Relaxed structures from a DFT study of gaseous CI3; name: triiodomethyl radical

They can include metastable forms and fragments. An ion may have rearranged or come apart. Learned potentials proposed many of the starting structures.

The neutral form of CI3 (1 C and 3 I atoms, doublet), relaxed in ωB97X-D3(BJ):
4
pbc="F F F"
C -0.055 -0.015 0.075
I 1.359 0.959 1.17
I -1.465 1.059 -0.929
I 0.162 -2.003 -0.316

The cation of CI3 (1 C and 3 I atoms, charge +1, singlet), relaxed in ωB97X-D3(BJ):
4
pbc="F F F"
C 0 0 0
I 0.236 0.423 1.941
I -1.229 1.11 -1.123
I 0.994 -1.533 -0.818

The anion of CI3 (1 C and 3 I atoms, charge -1, singlet), relaxed in ωB97X-D3(BJ):
4
pbc="F F F"
C -0.373 -0.127 0.554
I 1.484 0.997 0.946
I -1.411 1.066 -0.984
I 0.299 -1.936 -0.516
